Relaxed surfaces of CaLaLuO2F4 (P3m1)

Miller indices refer to the conventional cell with roughly a = 3.9 Å, c = 9.6 Å. A slab's termination, or an adsorbate's site, needn't be the most stable one. Unless it was free, the lattice is the bulk crystal's, which may come from another functional.

A (0001) slab (2 Ca, 8 F, 2 La, 2 Lu and 4 O atoms), relaxed in r2SCAN with the first 8 atoms held:
18
Lattice="3.8903 0 0 -1.9452 3.3691 0 0 0 33.2379" pbc="T T F"
F 0 0 12.792
F 1.945 1.123 14.229
Ca 0 0 15.063
F 0 2.246 15.837
F 0 0 17.401
La 0 2.246 18.56
O 1.945 1.123 19.25
O 0 2.246 20.965
F 0 0 7.827
La 0 2.246 8.974
O 1.945 1.123 9.677
O 0 2.246 11.372
Lu 1.945 1.123 11.861
Lu 1.945 1.123 21.449
F 0 0 22.384
F 1.945 1.123 23.805
Ca 0 0 24.631
F 0 2.246 25.406

A (11-20) slab (6 Ca, 24 F, 6 La, 6 Lu and 12 O atoms), relaxed in r2SCAN:
54
Lattice="6.7382 0 0 0 9.5809 0 0 0 25.3658" pbc="T T F"
F 0.02 2.292 7.664
La 2.301 3.68 7.766
O 4.494 4.329 7.794
F 6.57 7.227 7.76
F 2.113 0.74 7.87
F 4.509 8.699 7.868
Ca 0.007 9.544 7.998
O 2.35 5.911 8.06
Lu 4.481 6.448 8.229
Ca 3.336 0.048 9.649
F 3.35 2.392 9.6
La 5.631 3.412 9.6
O 1.133 4.112 9.688
F 5.605 0.782 9.771
Lu 1.12 6.337 9.803
F 1.074 8.655 9.802
O 5.642 5.863 9.905
F 3.424 7.372 9.95
F 2.281 0.782 11.624
F 6.734 2.291 11.685
La 2.256 3.408 11.703
O 4.501 4.094 11.695
O 2.231 5.804 11.686
Lu 4.5 6.303 11.795
F 0.003 7.271 11.793
F 4.561 8.779 11.759
Ca 0.003 9.555 11.774
Lu 1.13 6.303 13.571
F 3.372 7.271 13.573
F 1.192 8.779 13.607
Ca 3.372 9.555 13.592
F 5.65 0.782 13.742
F 3.365 2.291 13.681
La 5.625 3.408 13.662
O 1.132 4.094 13.67
O 5.6 5.804 13.68
F 0.055 7.372 15.416
O 2.273 5.863 15.461
F 2.236 0.782 15.594
Lu 4.489 6.337 15.562
F 4.443 8.655 15.563
Ca 6.705 0.048 15.716
O 4.503 4.112 15.678
F 6.719 2.392 15.765
La 2.262 3.412 15.765
Lu 1.112 6.448 17.136
O 5.719 5.911 17.306
Ca 3.376 9.544 17.368
F 5.482 0.74 17.495
F 1.14 8.699 17.498
La 5.67 3.68 17.599
O 1.125 4.329 17.571
F 3.201 7.227 17.605
F 3.389 2.292 17.702

A (01-11) slab (4 Ca, 16 F, 4 La, 4 Lu and 8 O atoms), relaxed in r2SCAN with the first 18 atoms held:
36
Lattice="3.8903 0 0 -1.9452 10.156 0 0 0 26.8761" pbc="T T F"
O 0 7.042 10.998
F 1.945 3.307 11.121
F 1.945 10.098 11.114
La 0 4.773 11.796
Ca 1.945 1.101 11.897
Lu 1.945 7.877 11.895
O 1.945 5.796 12.627
F 0 2.204 12.699
F 0 9.115 12.65
O 1.945 8.159 14.177
F 1.945 1.06 14.292
F 0 4.424 14.3
La 1.945 5.89 14.974
Ca 0 2.218 15.075
Lu 0 8.994 15.073
F 0 0.076 15.829
O 0 6.914 15.805
F 1.945 3.322 15.878
F 0 2.229 7.755
O 1.945 5.94 8.031
F 0 8.958 7.986
La 1.945 3.714 8.537
Ca 0 0.021 8.746
Lu 0 6.789 8.823
F 1.945 1.127 9.505
O 0 4.604 9.458
F 1.945 8.074 9.557
O 0 9.292 17.262
F 0 2.166 17.436
F 1.945 5.584 17.504
Lu 1.945 10.08 18.061
Ca 1.945 3.347 18.23
La 0 7.07 18.251
F 1.945 1.114 19.021
F 0 4.398 18.999
O 1.945 8.15 18.95

A (01-12) slab (4 Ca, 16 F, 4 La, 4 Lu and 8 O atoms), relaxed in r2SCAN with the first 14 atoms held:
36
Lattice="3.8903 0 0 0 11.7131 0 0 0 26.531" pbc="T T F"
O 0 7.398 11.294
F 1.945 1.265 11.488
Lu 1.945 8.445 11.931
F 0 9.841 12.321
F 1.945 3.836 12.426
La 0 5.43 12.678
O 1.945 6.641 13.199
F 0 0.596 13.332
Ca 1.945 1.924 13.771
O 1.945 9.336 14.05
F 0 3.203 14.244
Lu 0 10.383 14.686
F 1.945 0.066 15.077
F 0 5.774 15.182
F 0 8.314 7.857
Ca 1.945 9.677 8.397
O 1.945 5.505 8.732
F 0 10.874 8.664
Lu 0 6.507 9.281
F 0 1.958 9.495
F 1.945 7.946 9.661
La 1.945 3.512 9.852
O 0 4.63 10.48
F 1.945 10.415 10.563
Ca 0 0.04 10.936
La 1.945 7.382 15.555
F 1.945 2.54 16.031
O 0 8.639 16.042
Ca 0 3.876 16.489
O 0 11.341 16.706
F 1.945 5.059 16.916
Lu 1.945 0.627 17.249
F 0 1.998 17.866
F 1.945 8.001 18.066
La 0 9.582 18.254
O 1.945 10.812 18.691
